Relaxed point defects in Cs3SbS4 (Pnma)

Each is one defect in a periodic cell, named by the atoms that it adds and removes. Nearby atoms may have rearranged, and its site needn't be the most stable one. Unless it was free, the lattice is the bulk crystal's, which may come from another functional.

One S vacancy (Cs24S31Sb8, charge +2), relaxed in r2SCAN+rVV10:
63
Lattice="9.8855 0 9.983 -9.8855 0 9.983 9.8855 -11.5907 0" pbc="T T T"
Cs -0.493 -0.463 1.958
S 2.019 -2.833 2.536
Cs 4.488 -5.293 2.953
Cs 8.168 -8.698 4.009
S 4.851 -8.694 4.211
S 1.59 -6.747 4.547
S 11.282 -10.674 4.783
Sb 2.711 -8.694 5.18
S 8.436 -4.847 5.388
S -1.463 -0.942 5.389
S 5.1 -2.947 5.742
Cs 1.569 -3.113 5.921
Cs 15.312 -11.237 7.045
Cs 5.445 -11.107 6.984
Cs 5.454 -6.277 6.981
S 7.974 -8.698 7.421
S 2.963 -8.689 7.5
Cs 0.435 -6.327 7.957
Cs 10.153 -11.303 8.131
Cs 10.152 -6.09 8.137
Cs 6.42 -2.943 9.13
Cs -3.464 -2.84 9.131
S 0.058 -2.992 9.249
S 9.943 -2.807 9.246
S 3.37 -4.868 9.525
S 13.184 -4.831 9.53
S 3.295 -0.963 9.532
S -6.515 -0.929 9.53
Sb 7.725 -8.694 9.752
Sb 2.217 -2.944 10.184
Sb 12.101 -2.853 10.183
S 6.6 -10.635 10.41
S 16.358 -10.627 10.406
S -3.411 -6.763 10.409
S 6.606 -6.748 10.409
S -0.102 -8.693 10.727
Cs 3.583 -8.689 10.661
S 9.883 -8.699 10.697
Cs 13.33 -8.693 10.972
Cs -0.496 -5.341 11.938
Cs 9.481 -5.3 12.048
Cs -0.403 -0.496 12.048
S -2.889 -2.905 12.441
S 6.997 -2.891 12.44
S 2.02 -2.965 12.52
Cs 4.551 -5.265 12.915
Cs -5.336 -0.526 12.915
Cs 4.484 -0.502 12.934
Cs 8.502 -8.693 14.069
S 4.748 -8.688 14.415
S 11.48 -10.644 14.533
Sb 2.483 -8.685 14.696
S 1.386 -6.702 14.772
Sb -2.636 -2.912 14.767
Sb 7.248 -2.882 14.766
S 8.308 -4.862 15.412
S -1.585 -0.928 15.412
S 5.098 -2.849 15.724
Cs 1.567 -2.689 15.904
Cs 5.436 -6.145 17.034
S 7.773 -8.698 17.407
Cs 10.324 -11.062 17.939
Sb 7.62 -8.696 19.753

One S vacancy (Cs24S31Sb8, charge -2), loosely relaxed in r2SCAN+rVV10:
63
Lattice="9.8855 0 9.983 -9.8855 0 9.983 9.8855 -11.5907 0" pbc="T T T"
Sb 2.284 -2.773 0.232
Cs -0.595 -0.548 2.114
S 2.029 -2.761 2.565
Cs 4.289 -5.433 3.06
S 5.085 -8.794 4.199
Cs 8.429 -8.697 4.188
S 0.86 -6.408 4.813
Sb 7.111 -2.917 4.791
Sb 2.74 -8.548 4.99
Sb 12.413 -8.849 5.078
S -1.587 -0.793 5.399
S 8.277 -4.822 5.463
S 4.964 -2.908 5.762
Cs 1.391 -3.044 5.921
Cs 5.377 -11.041 6.894
Cs 15.271 -11.093 7.024
Cs 5.396 -6.315 6.98
S 3.002 -8.654 7.413
S 12.797 -8.772 7.469
S 7.964 -8.616 7.469
Cs 10.49 -6.247 7.947
Cs 10.279 -11.152 7.999
Cs 0.476 -6.363 8.118
Cs -3.494 -2.777 9.026
Cs 6.45 -2.893 9.197
S 10.038 -2.773 9.211
S 0.04 -2.937 9.254
S 3.306 -0.972 9.527
S 3.367 -4.85 9.556
S 13.297 -4.743 9.64
S -6.465 -0.826 9.612
Sb 7.715 -8.65 9.787
Sb 2.203 -2.923 10.188
S 16.39 -10.731 10.374
S 6.601 -10.626 10.367
S -3.37 -6.799 10.409
S 6.543 -6.726 10.41
Cs 3.505 -8.611 10.707
S -0.11 -8.784 10.785
S 9.847 -8.67 10.775
Cs 13.388 -8.882 10.876
Cs 9.431 -5.224 11.884
Cs -0.488 -5.372 12.051
Cs -0.42 -0.452 12.069
S -3.004 -2.983 12.44
S 1.983 -2.921 12.505
S 6.914 -2.916 12.535
Cs -5.296 -0.425 12.95
Cs 4.496 -5.298 13.027
Cs 4.552 -0.505 13.045
Cs 8.389 -8.67 14.104
S 4.79 -8.724 14.192
S 11.577 -10.684 14.493
S 1.619 -6.675 14.594
Sb 7.211 -2.969 14.954
S 8.951 -5.268 15.175
S -1.673 -0.942 15.368
Cs 1.47 -2.81 15.79
S 4.869 -2.741 15.751
Cs 5.386 -6.285 16.867
S 7.875 -8.726 17.459
Cs 10.482 -11.005 17.791
Sb 7.625 -8.765 19.778

One S vacancy (Cs24S31Sb8, charge +1, atomic moments summing to 0.6 μB), relaxed in r2SCAN+rVV10:
63
Lattice="9.8855 0 9.983 -9.8855 0 9.983 9.8855 -11.5907 0" pbc="T T T"
Cs -0.485 -0.463 2.02
S 2.006 -2.867 2.523
Cs 4.497 -5.302 2.971
Cs 8.377 -8.689 4.096
S 4.887 -8.69 4.237
S 1.612 -6.754 4.56
S 11.482 -10.657 4.682
Sb 7.173 -2.873 4.78
Sb 2.742 -8.694 5.206
S 8.323 -4.813 5.403
S -1.574 -0.976 5.398
S 5.024 -2.887 5.739
Cs 1.495 -3.004 5.873
Cs 5.413 -11.133 7.001
Cs 15.257 -11.148 6.999
Cs 5.425 -6.256 7.002
S 7.916 -8.702 7.425
S 2.964 -8.688 7.535
Cs 10.244 -11.222 7.998
Cs 0.45 -6.294 7.959
Cs 10.233 -6.167 8.005
Cs -3.473 -2.905 9.102
Cs 6.412 -2.887 9.104
S 0.063 -2.935 9.228
S 9.947 -2.856 9.226
S 13.2 -4.862 9.545
S 3.359 -4.834 9.519
S -6.523 -0.96 9.523
S 3.318 -0.93 9.547
Sb -2.257 -8.69 9.765
Sb 7.688 -8.696 9.757
Sb 2.216 -2.906 10.175
Sb 12.1 -2.886 10.174
S 6.564 -10.636 10.409
S 16.368 -10.631 10.383
S -3.396 -6.744 10.381
S 6.573 -6.75 10.405
S -0.106 -8.693 10.729
S 9.866 -8.698 10.668
Cs 3.477 -8.694 10.827
Cs 13.351 -8.69 10.956
Cs -0.479 -5.33 12.001
Cs 9.46 -5.321 12.027
Cs -0.428 -0.477 12.028
S -2.929 -2.88 12.431
S 6.96 -2.927 12.43
S 2.013 -2.923 12.507
Cs 4.492 -5.32 12.912
Cs -5.392 -0.479 12.917
Cs 4.508 -0.493 12.953
Cs 8.461 -8.698 14.071
S 4.879 -8.692 14.238
S 11.51 -10.643 14.549
S 1.596 -6.721 14.674
Sb 7.174 -2.924 14.761
Sb 2.737 -8.69 15.213
S 8.276 -4.879 15.416
S -1.619 -0.911 15.414
S 5.025 -2.916 15.719
Cs 1.495 -2.794 15.858
Cs 5.376 -6.237 16.983
S 7.827 -8.696 17.412
Cs 10.339 -11.091 17.942

One Cs vacancy (Cs23S32Sb8, charge -1), relaxed in r2SCAN+rVV10:
63
Lattice="9.8855 0 9.983 -9.8855 0 9.983 9.8855 -11.5907 0" pbc="T T T"
Cs -0.504 -0.483 2.023
S 2.059 -2.802 2.503
Cs 4.502 -5.295 3.019
Cs 8.417 -8.695 4.097
S 4.891 -8.689 4.261
S 11.435 -10.655 4.634
S 1.613 -6.754 4.61
Sb 7.128 -2.821 4.774
Sb 12.56 -8.691 5.237
Sb 2.756 -8.692 5.269
S -1.626 -0.997 5.346
S 8.27 -4.784 5.353
S 4.999 -2.86 5.762
Cs 1.487 -2.908 5.873
Cs 15.222 -11.104 6.994
Cs 5.448 -11.109 7.062
Cs 5.452 -6.274 7.057
S 7.943 -8.697 7.412
S 2.991 -8.69 7.585
S 12.76 -8.683 7.574
Cs 10.3 -11.153 7.964
Cs 0.494 -6.306 8.02
Cs 10.291 -6.23 7.959
Cs -3.457 -3.017 9.087
Cs 6.427 -2.78 9.087
S 0.053 -2.88 9.249
S 9.939 -2.91 9.247
S 3.38 -4.669 9.318
S -6.498 -1.132 9.315
S 13.173 -4.979 9.636
S 3.294 -0.824 9.637
Sb -2.247 -8.69 9.79
Sb 7.758 -8.685 9.756
Sb 12.112 -2.961 10.153
Sb 2.225 -2.836 10.156
S 6.732 -10.681 10.376
S 16.373 -10.636 10.409
S -3.391 -6.74 10.41
S 6.745 -6.678 10.364
S 9.903 -8.693 10.734
S -0.115 -8.693 10.759
Cs 13.358 -8.691 10.91
Cs -0.501 -5.31 12.01
Cs 9.522 -5.323 12.057
Cs -0.37 -0.468 12.054
S 6.878 -3.039 12.431
S -3.008 -2.766 12.431
S 2.057 -2.983 12.489
Cs 4.343 -5.634 12.632
Cs -5.535 -0.162 12.638
Cs 4.51 -0.498 13.002
Cs 8.392 -8.693 14.083
S 4.848 -8.689 14.329
S 11.508 -10.635 14.592
S 1.534 -6.739 14.607
Sb 7.13 -2.971 14.757
S 8.309 -4.864 15.459
S -1.59 -0.918 15.452
S 5.001 -2.934 15.746
Cs 1.488 -2.879 15.857
Cs 5.345 -6.276 16.976
S 7.856 -8.694 17.439
Cs 10.381 -11.078 18.003

One Sb vacancy (Cs24S32Sb7, charge -5), loosely relaxed in r2SCAN+rVV10:
63
Lattice="9.8855 0 9.983 -9.8855 0 9.983 9.8855 -11.5907 0" pbc="T T T"
Cs -0.379 -0.534 1.824
S 1.956 -3.015 2.497
Cs 4.531 -5.286 2.98
Cs 8.951 -8.696 4.229
S 5.044 -8.689 4.407
S 1.726 -6.76 4.575
S 11.206 -11.182 4.668
Sb 7.175 -3.086 4.913
S 9.304 -5.301 5.048
S -0.58 -0.495 5.052
Sb 2.851 -8.696 5.268
S 4.856 -2.834 5.716
Cs 1.502 -2.915 5.862
Cs 14.823 -10.813 6.654
Cs 5.5 -11.25 6.964
Cs 5.492 -6.134 6.97
S 7.812 -8.691 7.467
S 2.99 -8.686 7.608
Cs 0.387 -6.214 7.867
Cs 10.516 -10.91 8.006
Cs 10.512 -6.474 8.003
S 12.894 -8.687 8.136
Cs -3.514 -3.271 9.002
Cs 6.375 -2.524 9.007
S 9.945 -3.001 9.173
S 0.055 -2.785 9.172
S 3.292 -4.779 9.541
S -6.572 -1.026 9.532
S 13.225 -4.961 9.569
S 3.348 -0.846 9.564
Sb -2.277 -8.693 9.799
Sb 7.51 -8.689 9.79
Sb 12.098 -3.005 10.157
Sb 2.206 -2.789 10.157
S 6.389 -10.686 10.29
S 6.397 -6.688 10.287
S 16.427 -10.655 10.467
S -3.333 -6.722 10.462
S -0.067 -8.7 10.653
S 9.593 -8.69 10.882
Cs 3.453 -8.697 11.111
Cs 13.229 -8.687 11.185
Cs -0.373 -5.26 11.803
Cs 9.23 -5.298 12.118
Cs -0.664 -0.492 12.116
S -2.988 -2.921 12.468
S 6.897 -2.88 12.466
S 1.952 -2.763 12.48
Cs 4.439 -5.317 13.042
Cs -5.443 -0.473 13.045
Cs 4.536 -0.508 12.956
S 5.065 -8.689 13.916
Cs 8.278 -8.693 14.199
S 11.627 -10.642 14.563
S 1.319 -6.206 14.645
Sb 7.175 -2.706 14.894
S 8.14 -4.856 15.449
S -1.757 -0.93 15.45
S 4.858 -2.961 15.697
Cs 1.507 -2.882 15.841
Cs 4.948 -6.568 16.636
S 7.816 -8.702 17.462
Cs 10.284 -11.173 17.852

One Sb vacancy (Cs24S32Sb7, charge -4, atomic moments summing to 0.6 μB), loosely relaxed in r2SCAN+rVV10:
63
Lattice="9.8855 0 9.983 -9.8855 0 9.983 9.8855 -11.5907 0" pbc="T T T"
Cs -0.406 -0.506 1.814
S 1.95 -3.004 2.497
Cs 4.513 -5.307 2.972
S 4.952 -8.685 4.294
Cs 9.008 -8.699 4.29
S 1.642 -6.77 4.556
S 11.228 -11.215 4.724
Sb 7.199 -3.096 4.92
S 9.319 -5.256 5.061
S -0.562 -0.542 5.054
Sb 2.789 -8.694 5.223
S 4.878 -2.881 5.73
Cs 1.494 -2.989 5.859
Cs 15.017 -10.983 6.774
Cs 5.485 -11.221 6.982
Cs 5.48 -6.159 6.992
S 7.8 -8.689 7.485
S 2.991 -8.688 7.562
S 12.851 -8.686 7.747
Cs 0.401 -6.238 7.878
Cs 10.433 -10.979 8.033
Cs 10.428 -6.402 8.039
Cs -3.499 -3.162 9.058
Cs 6.39 -2.623 9.06
S 9.954 -2.986 9.188
S 0.065 -2.809 9.185
S 3.294 -4.788 9.545
S -6.583 -1.009 9.547
S 13.257 -4.928 9.577
S 3.374 -0.868 9.572
Sb 7.541 -8.693 9.804
Sb 12.1 -2.991 10.169
Sb 2.211 -2.802 10.166
S 6.422 -10.666 10.382
S 16.391 -10.639 10.378
S -3.373 -6.735 10.368
S 6.425 -6.72 10.385
S -0.083 -8.691 10.655
S 9.652 -8.692 10.852
Cs 13.298 -8.688 10.891
Cs 3.429 -8.696 11.123
Cs -0.401 -5.287 11.802
Cs 9.247 -5.296 12.11
Cs -0.638 -0.497 12.11
S -2.987 -2.934 12.482
S 6.902 -2.863 12.482
S 1.953 -2.784 12.478
Cs 4.517 -0.488 12.952
Cs 4.427 -5.294 13.082
Cs -5.459 -0.5 13.089
S 4.854 -8.687 14.148
Cs 8.212 -8.697 14.134
S 11.539 -10.628 14.543
S 1.334 -6.179 14.712
Sb 7.2 -2.695 14.904
S 8.158 -4.86 15.429
S -1.737 -0.926 15.428
S 4.879 -2.92 15.713
Cs 1.494 -2.812 15.842
Cs 5.143 -6.399 16.757
S 7.864 -8.702 17.417
Cs 10.296 -11.151 17.861
Sb 7.624 -8.691 19.731

One interstitial S atom (Cs24S33Sb8, charge -2), loosely relaxed in r2SCAN+rVV10:
65
Lattice="9.8855 0 9.983 -9.8855 0 9.983 9.8855 -11.5907 0" pbc="T T T"
Cs -0.423 -0.469 1.962
S 1.998 -2.847 2.453
Cs 4.443 -5.228 2.937
Cs 8.391 -8.676 4.229
S 4.83 -8.572 4.187
S 11.426 -10.631 4.582
S 1.599 -6.605 4.631
Sb 7.172 -2.9 4.809
Sb 2.719 -8.567 5.231
S 8.271 -4.883 5.384
S -1.542 -0.907 5.364
S 5.022 -2.887 5.781
Cs 1.472 -2.814 5.826
Cs 5.439 -11.04 6.828
Cs 15.287 -11.138 7.054
Cs 5.421 -6.217 7.056
S 12.804 -8.704 7.509
S 2.946 -8.602 7.553
S 7.805 -8.593 7.555
Cs 10.183 -6.274 8.042
Cs 0.398 -6.193 7.967
Cs 10.196 -11.038 8.052
Cs -3.714 -3.261 9.133
Cs 6.398 -2.926 9.113
S 9.764 -2.95 9.245
S 0.009 -2.858 9.292
S 3.27 -4.818 9.573
S 3.296 -0.926 9.592
S 12.991 -5.116 9.655
S -6.017 -0.57 9.723
S -2.7 -0.186 9.674
Sb -2.211 -8.679 9.77
Sb 7.535 -8.52 9.977
Sb 12.089 -2.883 10.014
S 5.495 -10.732 10.104
Sb 2.162 -2.868 10.224
S 6.712 -6.241 10.301
S 16.391 -10.586 10.427
S -3.317 -6.714 10.376
S -0.071 -8.674 10.749
S 9.874 -8.537 10.758
Cs 13.269 -8.533 10.856
Cs 3.434 -8.278 10.878
Cs -0.478 -5.304 12.02
Cs 9.523 -5.231 11.956
Cs -0.414 -0.372 12.123
S 6.921 -2.793 12.446
S -2.905 -2.828 12.472
S 1.998 -2.888 12.57
Cs 4.596 -5.259 12.947
Cs 4.43 -0.381 12.943
Cs -5.444 -0.501 13.048
Cs 8.452 -8.459 14.038
S 4.875 -8.704 14.217
S 1.637 -6.741 14.486
S 11.452 -10.507 14.594
Sb 7.149 -2.825 14.768
Sb 2.712 -8.704 15.168
S 8.236 -4.797 15.414
S -1.563 -0.985 15.494
S 4.985 -2.848 15.709
Cs 1.422 -3.072 15.957
Cs 5.306 -6.293 17
S 7.92 -8.726 17.42
Cs 10.503 -11.165 18.013

One interstitial S atom (Cs24S33Sb8, charge -1, atomic moments summing to 0.6 μB), loosely relaxed in r2SCAN+rVV10:
65
Lattice="9.8855 0 9.983 -9.8855 0 9.983 9.8855 -11.5907 0" pbc="T T T"
Sb 2.284 -2.848 0.17
Cs -0.448 -0.448 1.996
S 1.989 -2.866 2.543
Cs 4.475 -5.245 2.977
S 4.831 -8.591 4.177
Cs 8.375 -8.638 4.179
S 11.398 -10.598 4.588
S 1.6 -6.62 4.615
Sb 7.166 -2.881 4.815
Sb 2.72 -8.583 5.217
S 8.259 -4.864 5.401
S -1.539 -0.922 5.363
S 5.019 -2.877 5.793
Cs 1.464 -2.832 5.909
Cs 5.439 -11.054 6.789
Cs 5.377 -6.193 7.01
Cs 15.272 -11.111 7.074
S 12.791 -8.668 7.518
S 2.967 -8.618 7.542
S 7.795 -8.574 7.507
Cs 10.231 -11.022 8.008
Cs 0.413 -6.207 7.969
Cs 10.208 -6.245 8.047
Cs -3.562 -3.347 9.078
Cs 6.45 -2.908 9.097
S 9.933 -2.831 9.234
S 0.01 -2.857 9.282
S 13.074 -5.01 9.648
S 3.284 -4.811 9.561
S 3.297 -0.926 9.562
S -2.62 -0.254 9.564
S -6.007 -0.591 9.691
Sb -2.234 -8.672 9.788
Sb 7.445 -8.514 9.883
S 5.619 -10.889 10.189
Sb 2.167 -2.865 10.209
S 6.635 -6.283 10.293
S 16.384 -10.589 10.444
S -3.359 -6.722 10.406
S -0.086 -8.664 10.754
S 9.714 -8.586 10.764
Cs 13.214 -8.555 10.875
Cs 3.401 -8.333 10.881
Cs -0.49 -5.282 12.023
Cs 9.485 -5.241 11.96
Cs -0.422 -0.394 12.128
S 6.931 -2.824 12.434
S -2.935 -2.801 12.474
S 1.998 -2.878 12.552
Cs 4.558 -5.26 12.946
Cs 4.437 -0.403 12.926
Cs -5.492 -0.502 13.154
Cs 8.438 -8.481 14.091
S 4.854 -8.701 14.211
S 1.615 -6.711 14.513
S 11.456 -10.52 14.573
Sb 7.162 -2.843 14.759
Sb 2.694 -8.678 15.173
S 8.253 -4.812 15.406
S -1.566 -0.976 15.514
S 5.001 -2.857 15.707
Cs 1.448 -3.043 15.909
Cs 5.317 -6.296 16.964
S 7.895 -8.705 17.439
Cs 10.462 -11.105 17.977

One interstitial Cs atom (Cs25S32Sb8, charge +1), relaxed in r2SCAN+rVV10:
65
Lattice="9.8855 0 9.983 -9.8855 0 9.983 9.8855 -11.5907 0" pbc="T T T"
Cs -0.512 -0.497 2.034
S 2.396 -2.368 2.211
Cs 4.421 -5.317 3.035
Cs 8.446 -8.744 4.167
S 4.852 -8.724 4.325
S 11.628 -10.671 4.445
S 1.584 -6.784 4.677
Sb 7.221 -3.026 4.823
Sb 2.718 -8.727 5.322
S 8.39 -4.944 5.426
S -1.418 -0.913 5.409
Cs 1.558 -2.961 5.772
S 5.1 -3.036 5.829
Cs 5.515 -11.09 6.995
Cs 5.474 -6.37 7.046
Cs 15.239 -11.184 7.193
S 12.872 -8.672 7.444
S 7.882 -8.733 7.549
S 2.878 -8.752 7.676
Cs 10.385 -11.093 7.92
Cs 0.294 -6.253 7.918
Cs 10.327 -6.342 7.92
S -6.631 -1.512 8.528
S 3.262 -4.483 8.73
Cs -3.457 -2.894 9.18
Cs 6.41 -2.934 9.164
S 9.855 -3.034 9.286
S -0.017 -2.81 9.266
S 13.074 -5.148 9.739
S 3.251 -0.782 9.726
Sb -2.255 -8.741 9.821
Sb 7.636 -8.74 9.88
Sb 12.103 -3.039 9.955
Sb 2.207 -2.848 10.007
S 6.562 -10.734 10.499
S 16.409 -10.679 10.497
S -3.366 -6.806 10.507
S 6.537 -6.779 10.549
S -0.065 -8.74 10.721
Cs 3.033 -10.598 10.767
S 9.798 -8.758 10.8
Cs 13.304 -8.739 10.929
Cs 2.967 -6.966 10.954
Cs -0.569 -5.356 12.028
Cs 9.591 -5.316 12.016
Cs -0.326 -0.567 12.052
S 2.289 -3.414 12.279
S -2.909 -2.993 12.474
S 7.036 -2.855 12.457
Cs 4.445 -0.55 13.023
Cs 4.973 -5.331 13.431
Cs -4.897 -0.404 13.436
S 4.938 -8.656 14.118
Cs 8.445 -8.683 14.109
S 1.658 -6.747 14.456
S 11.462 -10.65 14.617
Sb 7.296 -2.83 14.79
Sb 2.803 -8.691 15.092
S 8.339 -4.85 15.353
S -1.625 -1.007 15.381
Cs 1.512 -2.939 15.716
S 5.183 -2.802 15.818
Cs 5.413 -6.227 17.18
S 7.786 -8.739 17.467
Cs 10.168 -11.228 17.859

One interstitial Sb atom (Cs24S32Sb9, charge +3), loosely relaxed in r2SCAN+rVV10:
65
Lattice="9.8855 0 9.983 -9.8855 0 9.983 9.8855 -11.5907 0" pbc="T T T"
Sb 2.369 -2.884 0.16
Cs -0.404 -0.479 1.837
S 2.108 -2.818 2.48
Cs 4.591 -5.258 2.897
Cs 8.295 -8.78 4.019
S 4.927 -8.621 4.238
S 11.291 -10.807 4.616
S 1.673 -6.68 4.632
S -1.719 -1.198 4.938
Sb 12.336 -8.806 5.238
Sb 2.799 -8.645 5.226
S 8.3 -4.682 5.419
Cs 1.5 -2.913 5.705
S 5.033 -2.718 5.654
Cs 5.209 -5.999 6.7
Cs 15.106 -10.93 6.86
Cs 5.488 -11.08 6.994
S 12.574 -8.763 7.572
S 3.079 -8.624 7.557
S 7.593 -8.247 7.684
Cs 10.354 -6.158 7.93
Cs 10.198 -11.185 7.955
Cs 0.479 -6.363 7.954
Cs 7.056 -1.894 8.518
Cs -3.381 -3.082 9.09
S 0.565 -3.072 9.169
S 10.089 -2.876 9.224
S 13.303 -4.88 9.549
S -6.36 -0.978 9.456
S 3.786 -0.995 9.652
Sb -2.211 -8.671 9.777
Sb 7.686 -8.745 9.92
S 3.789 -5.005 9.976
Sb 2.567 -2.815 10.324
S 6.6 -10.698 10.449
S 16.376 -10.572 10.44
S -3.296 -6.692 10.374
Sb 6.24 -4.915 10.371
S -0.068 -8.679 10.742
S 9.833 -8.65 10.769
Cs 3.315 -8.984 10.901
Cs 13.403 -8.635 10.891
S 6.401 -7.104 11.393
Cs 9.788 -5.356 12.001
Cs -0.445 -5.282 12.021
Cs -0.337 -0.434 12.047
S 6.692 -3.232 12.114
S -2.859 -2.776 12.36
S 2.136 -2.816 12.591
Cs -5.39 -0.446 12.959
Cs 4.656 -0.394 13.064
Cs 4.049 -5.484 13.457
S 4.598 -8.732 14.244
Cs 8.425 -8.738 14.166
S 11.577 -10.593 14.556
S 1.233 -6.908 14.612
Sb 7.04 -3.205 14.704
Sb -2.691 -2.756 14.691
S 8.243 -5.088 15.227
S -1.591 -0.784 15.343
S 4.979 -3.035 15.741
Cs 1.423 -2.725 15.88
Cs 5.327 -6.464 17.076
S 7.897 -8.758 17.432
Cs 10.496 -11.026 17.907

S in place of one Cs atom (Cs23S33Sb8, charge +1), loosely relaxed in r2SCAN+rVV10:
64
Lattice="9.8855 0 9.983 -9.8855 0 9.983 9.8855 -11.5907 0" pbc="T T T"
S -0.733 -1.223 2.153
S 1.041 -2.196 2.453
Cs 4.713 -5.446 3.188
Cs 8.548 -9.451 3.855
S 4.923 -8.787 4.283
S 1.646 -6.803 4.512
S 11.682 -10.83 4.727
Sb 2.755 -8.75 5.204
S 8.281 -4.631 5.551
S 4.959 -2.812 5.687
S -1.514 -0.988 5.784
Cs 1.591 -2.809 6.019
Cs 5.356 -11.163 7.025
Cs 5.433 -6.326 7.021
Cs 15.272 -11.073 7.112
S 7.891 -8.774 7.378
S 2.921 -8.731 7.536
S 12.89 -8.571 7.55
Cs 10.324 -6.302 7.766
Cs 0.501 -6.235 7.919
Cs 10.481 -11.071 8.058
S 9.81 -2.945 8.896
Cs 6.37 -2.936 8.978
Cs -3.491 -2.914 9.167
S 0.094 -2.919 9.26
S 3.4 -4.874 9.54
S -6.628 -0.998 9.531
S 3.411 -1.016 9.558
Sb 7.67 -8.743 9.709
Sb -2.261 -8.524 9.769
Sb 11.772 -2.769 10.093
S 12.909 -4.782 10.19
Sb 2.253 -2.946 10.194
S -3.429 -6.566 10.34
S 6.503 -10.659 10.38
S 6.596 -6.765 10.372
S 16.453 -10.475 10.497
S 9.814 -8.773 10.689
S -0.094 -8.476 10.665
Cs 3.395 -8.662 10.886
Cs 13.333 -8.615 10.924
Cs 9.587 -5.519 11.889
Cs -0.429 -0.505 11.969
Cs -0.514 -5.328 12.158
S -2.965 -2.861 12.444
S 7.59 -2.538 12.378
S 2.082 -2.944 12.526
Cs 4.509 -5.411 12.903
Cs -5.385 -0.404 12.909
Cs 4.534 -0.445 12.86
Cs 8.431 -8.817 14.082
S 4.94 -8.702 14.242
S 1.594 -6.946 14.384
S 11.51 -10.695 14.554
Sb -2.75 -2.753 14.774
Sb 7.382 -2.86 14.908
Sb 2.788 -8.774 15.202
S 8.435 -4.886 15.223
S -1.687 -0.756 15.349
S 5.109 -2.922 15.408
Cs 1.428 -2.557 15.743
Cs 5.411 -6.198 16.948
S 7.816 -8.583 17.414
Cs 10.168 -11.036 18.13

S in place of one Cs atom (Cs23S33Sb8, charge +3), relaxed in r2SCAN+rVV10:
64
Lattice="9.8855 0 9.983 -9.8855 0 9.983 9.8855 -11.5907 0" pbc="T T T"
Sb 7.977 -9.131 0.198
S 6.318 -8.644 1.691
S -1.23 -0.826 2.047
S 0.729 -1.426 2.148
Cs 4.755 -5.468 3.124
Cs 8.77 -8.926 4.239
S 4.871 -8.678 4.303
S 1.562 -6.731 4.454
S 11.779 -10.631 4.798
Sb -2.529 -2.707 4.931
Sb 2.694 -8.654 5.175
S 8.292 -4.728 5.443
S 4.964 -2.908 5.565
S -1.483 -0.789 5.582
Cs 1.596 -2.734 5.888
Cs 15.132 -11.203 6.898
Cs 5.288 -11.021 6.904
Cs 5.388 -6.319 6.942
S 7.85 -8.745 7.42
S 2.846 -8.632 7.51
S 13.008 -8.481 7.676
Cs 0.409 -6.278 7.907
Cs 10.287 -6.313 7.895
Cs 10.499 -10.983 8.097
S 9.745 -2.92 8.725
Cs 6.284 -3.186 8.843
Cs -3.336 -2.43 9.083
S 0.087 -2.893 9.162
S 3.446 -1.069 9.374
S 3.276 -4.962 9.508
S -6.63 -0.971 9.479
Sb 7.532 -8.711 9.73
Sb 11.63 -2.626 9.984
Sb 2.25 -2.95 10.09
S 8.03 -0.209 10.174
S 6.395 -10.667 10.33
S 6.449 -6.72 10.31
S 12.612 -4.651 10.489
S 9.611 -8.721 10.805
Cs 3.551 -8.665 10.915
S 0.2 -8.592 10.858
Cs 12.844 -8.467 11.09
Cs 9.402 -5.413 11.876
Cs -0.472 -0.495 11.926
Cs -0.343 -5.3 12.119
S -2.923 -2.947 12.336
S 7.369 -2.448 12.316
S 2.134 -2.821 12.42
Cs 4.539 -0.243 12.67
Cs 4.536 -5.313 12.86
Cs -5.35 -0.405 12.917
Cs 8.455 -8.858 14.207
S 5.048 -8.557 14.34
S 11.552 -10.625 14.409
S 1.745 -6.7 14.592
Sb -2.737 -2.841 14.675
S 8.426 -4.725 15.193
Sb 2.907 -8.595 15.317
S -1.702 -0.832 15.26
S 5.109 -2.788 15.431
Cs 1.434 -2.773 15.595
Cs 5.51 -6.148 17.04
Cs 10.41 -11.083 17.688
S 7.629 -8.901 17.896

S in place of one Cs atom (Cs23S33Sb8, charge -1), relaxed in r2SCAN+rVV10:
64
Lattice="9.8855 0 9.983 -9.8855 0 9.983 9.8855 -11.5907 0" pbc="T T T"
Cs -0.519 -0.527 2.013
S 2.089 -2.794 2.532
Cs 4.529 -5.276 3.097
Cs 8.449 -8.786 4.143
S 4.912 -8.708 4.383
S 1.539 -6.793 4.554
S 11.444 -10.7 4.661
Sb 7.151 -2.779 4.846
Sb 2.733 -8.663 5.246
Sb 12.559 -8.729 5.258
S -1.565 -1.043 5.301
S 8.302 -4.743 5.415
S 5.025 -2.866 5.831
Cs 1.51 -2.935 5.918
Cs 5.597 -11.183 7.103
Cs 15.226 -11.128 7.055
Cs 5.54 -6.311 7.139
S 8.018 -8.713 7.449
S 12.777 -8.688 7.591
S 2.639 -8.037 7.629
Cs 10.341 -11.14 7.992
Cs 10.319 -6.21 7.973
Cs 0.054 -6.048 8.183
S 3.835 -8.995 8.95
S 3.19 -4.593 9.052
Cs 6.432 -2.842 9.12
Cs -3.49 -3.138 9.174
S 9.98 -2.885 9.26
S -6.419 -1.22 9.316
S -0.034 -2.731 9.375
S 13.164 -5.054 9.716
S 3.3 -0.801 9.706
Sb -2.259 -8.697 9.84
Sb 7.82 -8.638 9.792
Sb 12.144 -2.999 10.184
Sb 2.189 -2.807 10.152
S 6.932 -6.549 10.336
S -3.387 -6.707 10.383
S 6.768 -10.582 10.51
S 16.339 -10.605 10.514
S 9.962 -8.683 10.78
S -0.138 -8.648 10.831
Cs 13.381 -8.634 10.925
Cs 4.026 -6.142 12.1
Cs -0.548 -5.283 12.118
Cs 9.555 -5.285 12.081
Cs -0.321 -0.455 12.147
S 6.799 -3.09 12.438
S 2.14 -3.111 12.473
S -2.996 -2.718 12.502
Cs -5.572 -0.128 12.591
Cs 4.487 -0.542 13.042
Cs 8.355 -8.735 14.111
S 4.845 -8.723 14.343
S 1.523 -6.79 14.612
S 11.562 -10.701 14.791
Sb 7.113 -2.989 14.751
S 8.299 -4.888 15.425
S -1.563 -0.885 15.544
S 5.036 -2.894 15.834
Cs 1.515 -2.822 15.886
Cs 5.317 -6.284 16.912
S 7.864 -8.765 17.494
Cs 10.606 -10.94 18.202
